Relaxed crystal structures

CaZr2N3 (Immm), relaxed in PBEsol:
{"group": "Immm", "cell": {"a": 3.253, "b": 9.874, "c": 4.622}, "sites": [["Ca", "2a", 0, 0, 0], ["Zr", "4g", 0, 0.3342, 0], ["N", "2c", 0.5, 0.5, 0], ["N", "4h", 0, 0.3192, 0.5]]}

ZrTiN2 (P4/mmm), relaxed in PBEsol:
{"group": "P4/mmm", "cell": {"a": 3.119, "c": 4.396}, "sites": [["Ti", "1a", 0, 0, 0], ["Zr", "1d", 0.5, 0.5, 0.5], ["N", "1c", 0.5, 0.5, 0], ["N", "1b", 0, 0, 0.5]]}
